Relaxed structures from a DFT study of Ru substituting for Al at the Σ5 (310)[001] symmetric tilt grain boundary in L12 Al3Sc

They can include metastable forms and reference structures, such as a clean host or a free molecule. Learned potentials proposed many of the starting structures, and made any amorphous part.

A periodic cell (Al131RuSc44), relaxed in r2SCAN with the first 24 atoms held:
176
Lattice="8.1732 0 0 4.0866 12.923 0 0 0 29.1493" pbc="T T T"
Al 3.065 8.679 0.652
Al 7.152 8.679 0.652
Al 3.065 2.18 0.864
Al 7.152 2.18 0.864
Al 1.022 0.281 1.239
Al 5.108 0.281 1.239
Al 5.108 6.674 1.205
Al 9.195 6.674 1.205
Al 3.065 4.714 1.862
Al 7.152 4.714 1.862
Sc 7.152 11.267 1.947
Sc 11.238 11.267 1.947
Al 3.065 8.885 27.265
Al 7.152 8.885 27.265
Al 3.065 2.257 27.366
Al 7.152 2.257 27.366
Sc 5.108 10.694 28.375
Sc 9.195 10.694 28.375
Al 7.152 12.734 28.604
Al 11.238 12.734 28.604
Sc 5.108 3.984 28.725
Sc 9.195 3.984 28.725
Al 3.065 6.12 28.768
Al 7.152 6.12 28.768
Al 5.108 9.31 2.433
Al 9.195 9.31 2.434
Al 1.023 2.917 2.506
Al 5.109 2.918 2.506
Sc 3.065 7.354 3.219
Sc 7.152 7.353 3.218
Al 3.065 0.92 3.258
Al 7.152 0.919 3.258
Al 5.108 5.425 3.856
Al 9.195 5.425 3.856
Al 5.107 11.905 3.853
Al 9.195 11.905 3.852
Sc 3.066 3.512 4.545
Sc 7.153 3.512 4.545
Al 7.151 9.945 4.489
Al 11.238 9.945 4.489
Al 5.108 8.009 5.149
Al 9.195 8.01 5.148
Al 1.022 1.56 5.162
Al 5.108 1.56 5.162
Al 3.065 6.074 5.82
Al 7.151 6.074 5.82
Sc 7.151 12.54 5.789
Sc 11.237 12.54 5.792
Al 5.108 10.591 6.435
Al 9.195 10.591 6.435
Al 5.108 4.141 6.481
Al 9.195 4.14 6.481
Al 3.065 2.191 7.127
Al 7.152 2.194 7.12
Sc 3.064 8.648 7.11
Sc 7.151 8.648 7.106
Al 1.024 0.262 7.744
Al 5.104 0.263 7.744
Al 5.108 6.71 7.749
Al 9.194 6.71 7.749
Sc 3.064 4.774 8.43
Sc 7.151 4.773 8.432
Al 7.15 11.241 8.369
Al 11.237 11.239 8.368
Al 5.109 9.281 9.037
Al 9.192 9.281 9.038
Al 1.022 2.829 9.086
Al 5.106 2.829 9.085
Sc 3.064 0.87 9.719
Sc 7.15 0.879 9.689
Al 7.151 7.347 9.748
Al 3.064 7.345 9.75
Al 5.109 11.884 10.306
Al 9.191 11.884 10.306
Al 5.106 5.456 10.376
Al 9.193 5.457 10.376
Sc 7.151 9.949 10.898
Sc 11.237 9.944 10.898
Al 3.064 3.419 11.035
Al 7.151 3.425 11.025
Al 1.012 1.476 11.701
Al 5.12 1.476 11.702
Al 5.11 8.057 11.761
Al 9.189 8.057 11.761
Al 11.237 12.431 12.329
Sc 3.064 6.014 12.392
Sc 7.151 6.017 12.39
Al 7.15 12.428 12.43
Al 5.101 4.019 12.687
Al 9.201 4.02 12.686
Al 5.109 10.644 12.766
Al 9.192 10.643 12.767
Sc 3.064 2.184 13.833
Sc 7.152 2.304 13.805
Al 0.876 0.17 14.123
Al 5.251 0.17 14.124
Sc 3.065 8.986 14.141
Al 5.11 6.855 14.205
Al 9.193 6.855 14.204
Sc 7.151 9.019 14.152
Al 5.105 4.301 15.211
Al 9.2 4.302 15.211
Al 5.013 10.787 15.423
Al 9.288 10.786 15.425
Al 7.152 12.653 15.747
Al 3.065 6.301 15.78
Al 7.152 6.313 15.785
Ru 11.237 12.405 15.895
Al 5.093 8.275 16.443
Al 9.213 8.275 16.443
Sc 0.993 1.7 16.477
Sc 5.136 1.701 16.477
Al 3.065 3.625 16.989
Al 7.151 3.662 17.004
Al 7.149 10.116 17.055
Al 11.237 10.109 17.13
Sc 5.105 5.61 17.784
Sc 9.198 5.61 17.785
Al 5 12.033 17.771
Al 9.304 12.034 17.77
Al 7.152 0.955 18.313
Al 3.065 0.998 18.361
Al 3.065 7.54 18.421
Al 7.152 7.541 18.395
Al 1.004 2.983 19.032
Al 5.125 2.984 19.032
Sc 5.121 9.427 19.133
Sc 9.182 9.428 19.131
Al 3.065 4.923 19.705
Al 7.152 4.929 19.706
Al 7.151 11.381 19.706
Al 11.238 11.363 19.754
Sc 1.029 0.391 20.347
Sc 5.102 0.391 20.346
Al 5.107 6.858 20.388
Al 9.196 6.857 20.387
Al 3.064 2.335 20.979
Al 7.151 2.327 20.982
Al 3.065 8.79 21.057
Al 7.152 8.785 21.051
Sc 5.109 4.268 21.663
Sc 9.194 4.269 21.664
Al 5.111 10.732 21.687
Al 9.192 10.732 21.687
Al 3.065 6.207 22.311
Al 7.152 6.206 22.312
Al 7.152 12.664 22.3
Al 11.239 12.662 22.297
Al 1.025 1.685 22.932
Al 5.105 1.685 22.932
Sc 5.11 8.142 22.999
Sc 9.194 8.142 23
Al 3.065 3.629 23.605
Al 7.152 3.628 23.604
Al 7.153 10.085 23.642
Al 11.239 10.084 23.64
Al 5.11 5.564 24.311
Al 9.194 5.564 24.311
Sc 5.109 12.037 24.25
Sc 9.195 12.038 24.251
Al 3.066 1.03 24.871
Al 7.153 1.03 24.872
Al 3.066 7.459 24.938
Al 7.153 7.458 24.939
Sc 1.022 2.967 25.481
Sc 5.108 2.966 25.482
Al 5.108 9.487 25.59
Al 9.195 9.487 25.59
Al 7.151 11.404 26.226
Al 11.238 11.404 26.225
Al 3.065 4.861 26.336
Al 7.152 4.862 26.336
Al 1.022 0.448 26.895
Al 5.108 0.448 26.895
Sc 5.108 6.898 26.941
Sc 9.195 6.898 26.941

A periodic cell (Al131RuSc44), relaxed in r2SCAN with the first 24 atoms held:
176
Lattice="8.1732 0 0 4.0866 12.923 0 0 0 29.1493" pbc="T T T"
Al 3.065 8.679 0.652
Al 7.152 8.679 0.652
Al 3.065 2.18 0.864
Al 7.152 2.18 0.864
Al 1.022 0.281 1.239
Al 5.108 0.281 1.239
Al 5.108 6.674 1.205
Al 9.195 6.674 1.205
Al 3.065 4.714 1.862
Al 7.152 4.714 1.862
Sc 7.152 11.267 1.947
Sc 11.238 11.267 1.947
Al 3.065 8.885 27.265
Al 7.152 8.885 27.265
Al 3.065 2.257 27.366
Al 7.152 2.257 27.366
Sc 5.108 10.694 28.375
Sc 9.195 10.694 28.375
Al 7.152 12.734 28.604
Al 11.238 12.734 28.604
Sc 5.108 3.984 28.725
Sc 9.195 3.984 28.725
Al 3.065 6.12 28.768
Al 7.152 6.12 28.768
Al 5.108 9.309 2.437
Al 9.195 9.309 2.437
Al 1.022 2.919 2.506
Al 5.109 2.919 2.507
Sc 3.066 7.353 3.222
Sc 7.152 7.353 3.222
Al 3.065 0.918 3.259
Al 7.154 0.918 3.259
Al 5.109 5.425 3.859
Al 9.195 5.425 3.859
Al 5.108 11.902 3.855
Al 9.195 11.902 3.855
Sc 3.067 3.513 4.543
Sc 7.153 3.513 4.543
Al 7.154 9.941 4.496
Al 11.236 9.942 4.496
Al 1.023 1.559 5.161
Al 5.109 1.558 5.159
Al 5.109 8.006 5.158
Al 9.196 8.004 5.16
Al 3.065 6.072 5.827
Al 7.152 6.072 5.827
Sc 7.151 12.535 5.794
Sc 11.238 12.536 5.795
Al 5.108 10.586 6.445
Al 9.196 10.585 6.446
Al 5.109 4.141 6.484
Al 9.195 4.142 6.482
Al 3.067 2.194 7.119
Al 7.15 2.194 7.119
Sc 3.066 8.64 7.125
Sc 7.15 8.641 7.126
Al 1.021 0.258 7.739
Al 5.108 0.257 7.741
Al 5.108 6.703 7.764
Al 9.195 6.703 7.767
Sc 3.063 4.768 8.442
Sc 7.152 4.768 8.442
Al 7.148 11.232 8.377
Al 11.24 11.232 8.377
Al 1.021 2.827 9.069
Al 5.107 2.836 9.095
Al 5.108 9.269 9.063
Al 9.194 9.28 9.052
Sc 3.064 0.88 9.682
Sc 7.151 0.88 9.681
Al 3.056 7.333 9.771
Al 7.16 7.333 9.771
Al 5.107 11.886 10.316
Al 9.194 11.883 10.313
Al 5.107 5.445 10.386
Al 9.193 5.414 10.422
Sc 7.155 9.937 10.921
Sc 11.233 9.936 10.921
Al 3.034 3.421 11.054
Al 7.181 3.422 11.054
Al 1.022 1.521 11.665
Al 5.109 1.504 11.659
Al 5.107 8.037 11.784
Al 9.194 8.029 11.808
Al 7.155 12.46 12.323
Al 11.233 12.46 12.322
Sc 3.061 5.992 12.408
Sc 7.154 5.993 12.409
Al 5.107 4.015 12.694
Al 5.107 10.65 12.791
Al 9.194 10.651 12.794
Al 9.194 4.02 12.878
Sc 3.063 2.227 13.844
Sc 7.152 2.229 13.845
Al 1.021 0.169 14.012
Al 5.108 0.178 14.033
Al 5.109 6.773 14.239
Al 9.195 6.768 14.209
Sc 3.071 8.934 14.155
Sc 7.146 8.932 14.155
Al 5.109 4.237 15.228
Ru 9.196 4.454 15.28
Al 5.107 10.744 15.441
Al 9.193 10.75 15.438
Al 3.004 6.129 15.721
Al 7.213 6.126 15.719
Al 7.15 12.668 15.812
Al 11.241 12.665 15.814
Sc 1.021 1.713 16.43
Al 5.108 8.218 16.437
Al 9.198 8.229 16.416
Sc 5.108 1.68 16.512
Al 2.992 3.652 16.882
Al 7.224 3.652 16.882
Al 7.152 10.031 17.067
Al 11.235 10.031 17.065
Sc 5.109 5.582 17.768
Sc 9.194 5.585 17.802
Al 9.195 12.036 17.819
Al 5.108 12.052 17.808
Al 3.053 1.065 18.399
Al 7.164 1.065 18.399
Al 3.067 7.506 18.381
Al 7.149 7.507 18.382
Al 5.109 3.004 19.034
Al 1.021 2.985 19.062
Sc 5.107 9.426 19.092
Sc 9.194 9.43 19.094
Al 3.066 4.912 19.696
Al 7.15 4.913 19.698
Al 7.151 11.38 19.711
Al 11.237 11.38 19.711
Sc 5.109 0.406 20.341
Sc 1.023 0.392 20.36
Al 5.109 6.854 20.365
Al 9.194 6.855 20.375
Al 3.059 2.341 21.003
Al 7.157 2.341 21.003
Al 3.064 8.79 21.028
Al 7.153 8.79 21.028
Sc 5.108 4.279 21.666
Sc 9.195 4.279 21.682
Al 5.109 10.732 21.672
Al 9.196 10.734 21.67
Al 3.065 6.214 22.307
Al 7.152 6.214 22.306
Al 7.153 12.669 22.297
Al 11.237 12.668 22.297
Al 1.022 1.689 22.941
Al 5.108 1.691 22.934
Sc 5.108 8.148 22.982
Sc 9.196 8.148 22.985
Al 3.067 3.639 23.61
Al 7.151 3.639 23.611
Al 7.153 10.086 23.629
Al 11.238 10.086 23.629
Sc 5.109 12.037 24.242
Sc 9.196 12.039 24.241
Al 5.109 5.573 24.309
Al 9.195 5.574 24.313
Al 3.066 1.031 24.873
Al 7.153 1.031 24.872
Al 3.067 7.465 24.932
Al 7.153 7.464 24.931
Sc 1.022 2.972 25.483
Sc 5.108 2.971 25.482
Al 5.108 9.487 25.584
Al 9.195 9.488 25.584
Al 7.151 11.405 26.221
Al 11.238 11.405 26.221
Al 3.066 4.865 26.336
Al 7.151 4.865 26.337
Al 1.022 0.447 26.893
Al 5.108 0.449 26.893
Sc 5.108 6.902 26.94
Sc 9.195 6.902 26.939

A slab (Al131RuSc44), relaxed in r2SCAN with the first 24 atoms held:
176
Lattice="8.1732 0 0 4.0866 12.923 0 0 0 42.1" pbc="T T F"
Al 3.065 2.261 19.645
Al 7.152 2.261 19.645
Al 3.065 8.894 19.55
Al 7.152 8.894 19.55
Sc 5.108 10.706 20.662
Sc 9.195 10.706 20.662
Al 7.152 12.741 20.888
Al 11.238 12.741 20.888
Sc 5.108 3.992 20.997
Sc 9.195 3.992 20.997
Al 3.065 6.126 21.046
Al 7.152 6.126 21.046
Al 3.065 8.679 22.084
Al 7.152 8.679 22.084
Al 3.065 2.187 22.296
Al 7.152 2.187 22.296
Al 5.108 6.667 22.637
Al 9.195 6.667 22.637
Al 1.022 0.276 22.675
Al 5.108 0.276 22.675
Al 3.065 4.716 23.289
Al 7.152 4.716 23.289
Sc 7.152 11.261 23.374
Sc 11.238 11.261 23.374
Al 9.197 6.706 6.504
Al 5.108 6.865 6.463
Sc 7.34 9.159 6.735
Sc 11.055 9.16 6.736
Al 5.109 4.367 7.448
Al 9.195 4.253 7.466
Al 5.11 11.012 7.551
Al 7.354 12.352 7.922
Al 11.038 12.353 7.922
Al 3.09 6.351 8.165
Al 7.131 6.351 8.163
Ru 9.197 10.566 8.19
Sc 1.023 1.502 8.513
Sc 5.111 1.658 8.587
Al 9.197 8.183 8.834
Al 5.107 8.311 8.76
Al 3.047 3.625 9.264
Al 7.169 3.626 9.263
Al 7.104 10.056 9.483
Al 11.292 10.056 9.482
Sc 5.111 5.594 10.125
Sc 9.197 5.627 10.118
Al 5.109 11.982 10.07
Al 9.197 12.054 10.13
Al 3.066 1.025 10.583
Al 7.154 1.023 10.584
Al 3.088 7.521 10.743
Al 7.135 7.521 10.745
Al 1.025 2.961 11.242
Al 5.111 2.971 11.276
Sc 9.198 9.439 11.439
Sc 5.111 9.428 11.479
Al 3.061 4.886 11.992
Al 7.159 4.886 11.992
Al 7.147 11.385 12.026
Al 11.248 11.384 12.027
Sc 1.024 0.404 12.621
Sc 5.111 0.398 12.622
Al 5.111 6.843 12.701
Al 9.198 6.844 12.702
Al 3.065 2.33 13.239
Al 7.154 2.33 13.24
Al 3.062 8.79 13.368
Al 7.157 8.79 13.368
Sc 5.11 4.261 13.948
Sc 9.197 4.25 13.951
Al 5.111 10.739 13.983
Al 9.198 10.735 13.988
Al 3.065 6.196 14.62
Al 7.155 6.195 14.619
Al 7.154 12.676 14.578
Al 11.239 12.677 14.579
Al 1.024 1.688 15.209
Al 5.11 1.687 15.208
Sc 5.11 8.144 15.293
Sc 9.197 8.14 15.297
Al 3.066 3.633 15.893
Al 7.153 3.633 15.893
Al 7.155 10.086 15.936
Al 11.238 10.086 15.936
Sc 5.11 12.043 16.527
Sc 9.196 12.044 16.536
Al 5.109 5.566 16.602
Al 9.196 5.564 16.604
Al 3.065 1.035 17.152
Al 7.152 1.035 17.153
Al 3.067 7.458 17.228
Al 7.152 7.457 17.229
Sc 1.022 2.967 17.764
Sc 5.109 2.969 17.763
Al 5.109 9.494 17.877
Al 9.196 9.494 17.879
Al 7.153 11.412 18.508
Al 11.24 11.412 18.508
Al 3.066 4.866 18.619
Al 7.153 4.865 18.62
Al 1.022 0.454 19.178
Al 5.109 0.455 19.178
Sc 5.109 6.908 19.224
Sc 9.195 6.908 19.223
Al 1.021 2.923 23.929
Al 5.107 2.923 23.929
Al 5.109 9.308 23.863
Al 9.195 9.308 23.863
Sc 3.065 7.354 24.644
Sc 7.151 7.354 24.644
Al 3.064 0.915 24.686
Al 7.15 0.915 24.686
Al 5.107 5.429 25.288
Al 9.194 5.429 25.287
Al 5.109 11.903 25.281
Al 9.196 11.904 25.281
Al 7.152 9.945 25.919
Al 11.239 9.945 25.919
Sc 3.063 3.515 25.958
Sc 7.15 3.515 25.958
Al 1.02 1.564 26.587
Al 5.107 1.565 26.587
Al 5.108 8.012 26.576
Al 9.195 8.012 26.576
Al 3.063 6.079 27.248
Al 7.15 6.079 27.248
Sc 7.152 12.541 27.221
Sc 11.238 12.541 27.221
Al 5.107 4.146 27.904
Al 9.193 4.146 27.903
Al 5.108 10.597 27.869
Al 9.194 10.597 27.869
Al 3.064 2.208 28.544
Al 7.15 2.208 28.544
Sc 3.065 8.654 28.533
Sc 7.151 8.654 28.533
Al 1.022 0.277 29.169
Al 5.108 0.277 29.169
Al 5.108 6.727 29.181
Al 9.194 6.727 29.181
Al 7.152 11.25 29.813
Al 11.238 11.25 29.813
Sc 3.064 4.791 29.867
Sc 7.151 4.79 29.867
Al 1.022 2.849 30.499
Al 5.108 2.849 30.499
Al 5.108 9.301 30.47
Al 9.194 9.301 30.47
Sc 3.065 0.907 31.114
Sc 7.152 0.907 31.114
Al 3.064 7.376 31.181
Al 7.151 7.376 31.181
Al 5.108 11.906 31.744
Al 9.195 11.906 31.743
Al 5.108 5.421 31.834
Al 9.195 5.421 31.834
Sc 7.152 9.973 32.369
Sc 11.239 9.973 32.369
Al 3.064 3.471 32.478
Al 7.15 3.471 32.478
Al 1.022 1.52 33.117
Al 5.108 1.52 33.117
Al 5.107 8.034 33.09
Al 9.193 8.034 33.09
Sc 3.064 6.075 33.779
Sc 7.151 6.075 33.779
Al 7.151 12.476 33.857
Al 11.238 12.476 33.857
Al 5.108 4.102 34.297
Al 9.194 4.102 34.297
Al 5.11 10.725 34.255
Al 9.197 10.725 34.255
Sc 3.064 2.188 35.085
Sc 7.151 2.188 35.085
Al 1.019 0.212 35.593
Al 5.106 0.212 35.593

A slab (Al131RuSc44), relaxed in r2SCAN with the first 24 atoms held:
176
Lattice="8.1732 0 0 4.0866 12.923 0 0 0 42.1" pbc="T T F"
Al 3.065 2.261 19.645
Al 7.152 2.261 19.645
Al 3.065 8.894 19.55
Al 7.152 8.894 19.55
Sc 5.108 10.706 20.662
Sc 9.195 10.706 20.662
Al 7.152 12.741 20.888
Al 11.238 12.741 20.888
Sc 5.108 3.992 20.997
Sc 9.195 3.992 20.997
Al 3.065 6.126 21.046
Al 7.152 6.126 21.046
Al 3.065 8.679 22.084
Al 7.152 8.679 22.084
Al 3.065 2.187 22.296
Al 7.152 2.187 22.296
Al 5.108 6.667 22.637
Al 9.195 6.667 22.637
Al 1.022 0.276 22.675
Al 5.108 0.276 22.675
Al 3.065 4.716 23.289
Al 7.152 4.716 23.289
Sc 7.152 11.261 23.374
Sc 11.238 11.261 23.374
Al 5.107 6.746 6.593
Al 9.195 6.748 6.59
Sc 7.151 8.945 6.694
Sc 3.063 8.936 6.832
Al 5.097 4.261 7.519
Al 9.203 4.263 7.521
Al 5.082 10.758 7.697
Al 9.218 10.756 7.697
Al 7.151 12.435 8.081
Al 3.064 6.241 8.206
Al 7.153 6.314 8.219
Al 11.236 12.464 8.185
Sc 1.04 1.597 8.616
Sc 5.089 1.598 8.613
Al 5.052 8.286 8.853
Al 9.246 8.284 8.851
Al 3.064 3.623 9.324
Al 7.15 3.612 9.301
Ru 11.236 10.061 9.32
Al 7.152 10.025 9.435
Al 5.013 11.936 10.063
Al 9.286 11.937 10.062
Sc 5.117 5.607 10.152
Sc 9.185 5.609 10.155
Al 3.066 1.002 10.622
Al 7.152 1.05 10.624
Al 3.064 7.627 10.642
Al 7.151 7.528 10.755
Al 1.019 2.965 11.295
Al 5.11 2.963 11.295
Sc 5.111 9.422 11.461
Sc 9.192 9.422 11.46
Al 11.238 11.339 11.905
Al 3.064 4.888 12.009
Al 7.151 4.883 12.019
Al 7.152 11.376 11.98
Sc 1.022 0.382 12.609
Sc 5.108 0.383 12.609
Al 5.093 6.85 12.707
Al 9.21 6.85 12.707
Al 3.064 2.327 13.256
Al 7.151 2.326 13.257
Al 3.064 8.788 13.366
Al 7.151 8.792 13.358
Sc 5.104 4.263 13.966
Sc 9.198 4.263 13.965
Al 5.098 10.736 13.969
Al 9.209 10.736 13.97
Al 3.064 6.203 14.635
Al 7.151 6.198 14.626
Al 7.151 12.674 14.57
Al 11.238 12.666 14.559
Al 1.025 1.684 15.207
Al 5.105 1.684 15.207
Sc 5.109 8.145 15.296
Sc 9.196 8.146 15.296
Al 3.064 3.632 15.899
Al 7.152 3.633 15.898
Al 7.152 10.09 15.93
Al 11.239 10.086 15.93
Sc 5.106 12.043 16.524
Sc 9.198 12.043 16.524
Al 5.109 5.567 16.611
Al 9.193 5.567 16.61
Al 3.064 1.032 17.148
Al 7.152 1.034 17.146
Al 3.065 7.46 17.232
Al 7.151 7.458 17.229
Sc 1.022 2.966 17.764
Sc 5.108 2.966 17.764
Al 5.108 9.496 17.876
Al 9.195 9.497 17.877
Al 7.152 11.413 18.505
Al 11.239 11.413 18.505
Al 3.066 4.866 18.623
Al 7.153 4.865 18.623
Al 1.022 0.452 19.175
Al 5.109 0.453 19.175
Sc 5.109 6.911 19.228
Sc 9.194 6.912 19.228
Al 1.021 2.923 23.93
Al 5.107 2.923 23.93
Al 5.109 9.308 23.864
Al 9.195 9.308 23.864
Sc 3.065 7.354 24.645
Sc 7.151 7.354 24.645
Al 3.064 0.916 24.686
Al 7.15 0.916 24.686
Al 5.107 5.429 25.287
Al 9.194 5.429 25.287
Al 5.109 11.904 25.281
Al 9.196 11.904 25.281
Al 7.152 9.946 25.92
Al 11.238 9.946 25.92
Sc 3.063 3.516 25.959
Sc 7.15 3.516 25.959
Al 1.02 1.565 26.587
Al 5.107 1.565 26.587
Al 5.108 8.012 26.576
Al 9.195 8.012 26.576
Al 3.063 6.079 27.248
Al 7.15 6.079 27.248
Sc 7.151 12.541 27.222
Sc 11.238 12.541 27.222
Al 5.107 4.146 27.904
Al 9.193 4.146 27.904
Al 5.107 10.597 27.87
Al 9.194 10.597 27.869
Al 3.064 2.208 28.545
Al 7.15 2.208 28.545
Sc 3.064 8.655 28.533
Sc 7.151 8.655 28.533
Al 1.022 0.277 29.17
Al 5.108 0.277 29.17
Al 5.107 6.727 29.181
Al 9.194 6.727 29.181
Al 7.152 11.25 29.813
Al 11.238 11.25 29.813
Sc 3.064 4.791 29.867
Sc 7.151 4.791 29.868
Al 1.022 2.85 30.5
Al 5.108 2.85 30.5
Al 5.107 9.301 30.47
Al 9.194 9.301 30.47
Sc 3.065 0.908 31.115
Sc 7.151 0.907 31.115
Al 3.064 7.376 31.182
Al 7.151 7.376 31.182
Al 5.108 11.907 31.744
Al 9.195 11.907 31.744
Al 5.108 5.422 31.835
Al 9.195 5.422 31.835
Sc 7.152 9.974 32.37
Sc 11.238 9.974 32.37
Al 3.064 3.472 32.48
Al 7.15 3.472 32.48
Al 1.021 1.52 33.118
Al 5.108 1.52 33.118
Al 5.107 8.034 33.091
Al 9.193 8.034 33.091
Sc 3.064 6.076 33.781
Sc 7.15 6.076 33.781
Al 7.151 12.477 33.858
Al 11.238 12.477 33.858
Al 5.107 4.102 34.298
Al 9.194 4.102 34.298
Al 5.11 10.726 34.256
Al 9.196 10.726 34.256
Sc 3.064 2.188 35.087
Sc 7.151 2.188 35.087
Al 1.019 0.213 35.594
Al 5.106 0.213 35.594

A slab (Al131RuSc44), relaxed in r2SCAN with the first 24 atoms held:
176
Lattice="8.1732 0 0 4.0866 12.923 0 0 0 42.1" pbc="T T F"
Al 3.065 2.261 19.645
Al 7.152 2.261 19.645
Al 3.065 8.894 19.55
Al 7.152 8.894 19.55
Sc 5.108 10.706 20.662
Sc 9.195 10.706 20.662
Al 7.152 12.741 20.888
Al 11.238 12.741 20.888
Sc 5.108 3.992 20.997
Sc 9.195 3.992 20.997
Al 3.065 6.126 21.046
Al 7.152 6.126 21.046
Al 3.065 8.679 22.084
Al 7.152 8.679 22.084
Al 3.065 2.187 22.296
Al 7.152 2.187 22.296
Al 5.108 6.667 22.637
Al 9.195 6.667 22.637
Al 1.022 0.276 22.675
Al 5.108 0.276 22.675
Al 3.065 4.716 23.289
Al 7.152 4.716 23.289
Sc 7.152 11.261 23.374
Sc 11.238 11.261 23.374
Al 5.125 6.835 6.518
Al 9.18 6.836 6.519
Sc 3.067 9.013 6.654
Sc 7.153 9.141 6.687
Al 5.124 4.338 7.459
Al 9.181 4.339 7.457
Al 4.946 11.047 7.475
Al 9.358 11.044 7.475
Al 7.153 12.443 8.035
Al 3.067 6.383 8.156
Al 7.152 6.414 8.175
Ru 11.238 12.411 8.402
Sc 0.948 1.575 8.497
Sc 5.183 1.575 8.498
Al 5.102 8.375 8.777
Al 9.201 8.375 8.778
Al 3.064 3.621 9.231
Al 7.152 3.679 9.272
Al 7.154 10.115 9.437
Al 11.24 10.126 9.447
Al 5.038 11.995 10.04
Al 9.266 11.995 10.041
Sc 5.105 5.652 10.112
Sc 9.199 5.652 10.11
Al 3.066 0.982 10.538
Al 7.153 0.969 10.559
Al 3.066 7.57 10.72
Al 7.152 7.562 10.736
Al 1.006 2.955 11.226
Al 5.125 2.955 11.227
Sc 5.109 9.434 11.495
Sc 9.196 9.433 11.495
Al 3.066 4.886 11.974
Al 7.152 4.898 11.979
Al 7.153 11.387 11.987
Al 11.239 11.378 12.042
Sc 1.034 0.388 12.622
Sc 5.097 0.389 12.623
Al 5.107 6.842 12.698
Al 9.199 6.842 12.698
Al 3.065 2.329 13.218
Al 7.152 2.32 13.227
Al 3.064 8.791 13.382
Al 7.151 8.79 13.373
Sc 5.108 4.246 13.934
Sc 9.196 4.247 13.934
Al 5.109 10.74 13.995
Al 9.196 10.739 13.996
Al 3.065 6.193 14.616
Al 7.152 6.19 14.61
Al 7.152 12.678 14.579
Al 11.239 12.673 14.583
Al 1.023 1.685 15.204
Al 5.108 1.685 15.203
Sc 5.111 8.139 15.296
Sc 9.195 8.139 15.297
Al 3.065 3.629 15.885
Al 7.152 3.628 15.882
Al 7.153 10.087 15.938
Al 11.239 10.087 15.94
Sc 5.11 12.046 16.538
Sc 9.194 12.045 16.538
Al 5.11 5.56 16.598
Al 9.194 5.56 16.598
Al 7.151 1.035 17.148
Al 3.065 1.035 17.151
Al 3.065 7.453 17.228
Al 7.151 7.454 17.227
Sc 1.023 2.966 17.761
Sc 5.109 2.966 17.761
Al 5.108 9.493 17.88
Al 9.195 9.493 17.88
Al 7.153 11.413 18.51
Al 11.239 11.412 18.509
Al 3.066 4.864 18.617
Al 7.152 4.864 18.617
Al 1.023 0.455 19.179
Al 5.109 0.455 19.178
Sc 5.109 6.906 19.223
Sc 9.195 6.906 19.222
Al 1.021 2.923 23.929
Al 5.107 2.923 23.929
Al 5.109 9.308 23.863
Al 9.195 9.308 23.863
Sc 3.065 7.354 24.644
Sc 7.151 7.354 24.644
Al 3.064 0.915 24.686
Al 7.151 0.915 24.686
Al 5.107 5.429 25.287
Al 9.194 5.429 25.287
Al 5.109 11.903 25.281
Al 9.196 11.903 25.281
Al 7.152 9.945 25.919
Al 11.239 9.945 25.919
Sc 3.063 3.515 25.958
Sc 7.15 3.515 25.958
Al 1.021 1.564 26.586
Al 5.107 1.564 26.586
Al 5.108 8.012 26.575
Al 9.195 8.012 26.575
Al 3.063 6.079 27.247
Al 7.15 6.079 27.247
Sc 7.152 12.541 27.221
Sc 11.238 12.541 27.221
Al 5.107 4.146 27.903
Al 9.193 4.146 27.903
Al 5.108 10.597 27.869
Al 9.194 10.597 27.869
Al 3.064 2.208 28.544
Al 7.15 2.208 28.544
Sc 3.065 8.654 28.532
Sc 7.151 8.654 28.532
Al 1.022 0.277 29.169
Al 5.109 0.277 29.169
Al 5.108 6.727 29.18
Al 9.194 6.727 29.18
Al 7.152 11.25 29.812
Al 11.239 11.25 29.812
Sc 3.064 4.791 29.866
Sc 7.151 4.791 29.866
Al 1.022 2.849 30.498
Al 5.108 2.849 30.498
Al 5.108 9.301 30.469
Al 9.194 9.301 30.469
Sc 3.065 0.907 31.114
Sc 7.152 0.907 31.113
Al 3.064 7.376 31.181
Al 7.151 7.376 31.181
Al 5.109 11.906 31.743
Al 9.195 11.906 31.743
Al 5.108 5.422 31.833
Al 9.195 5.422 31.833
Sc 7.152 9.973 32.368
Sc 11.239 9.973 32.368
Al 3.064 3.471 32.477
Al 7.151 3.471 32.477
Al 1.022 1.52 33.116
Al 5.108 1.52 33.116
Al 5.107 8.034 33.089
Al 9.194 8.034 33.089
Sc 3.064 6.075 33.778
Sc 7.151 6.075 33.778
Al 7.152 12.476 33.856
Al 11.238 12.476 33.856
Al 5.108 4.102 34.296
Al 9.194 4.102 34.296
Al 5.11 10.725 34.254
Al 9.197 10.725 34.254
Sc 3.064 2.188 35.084
Sc 7.151 2.188 35.084
Al 1.02 0.212 35.592
Al 5.106 0.212 35.592
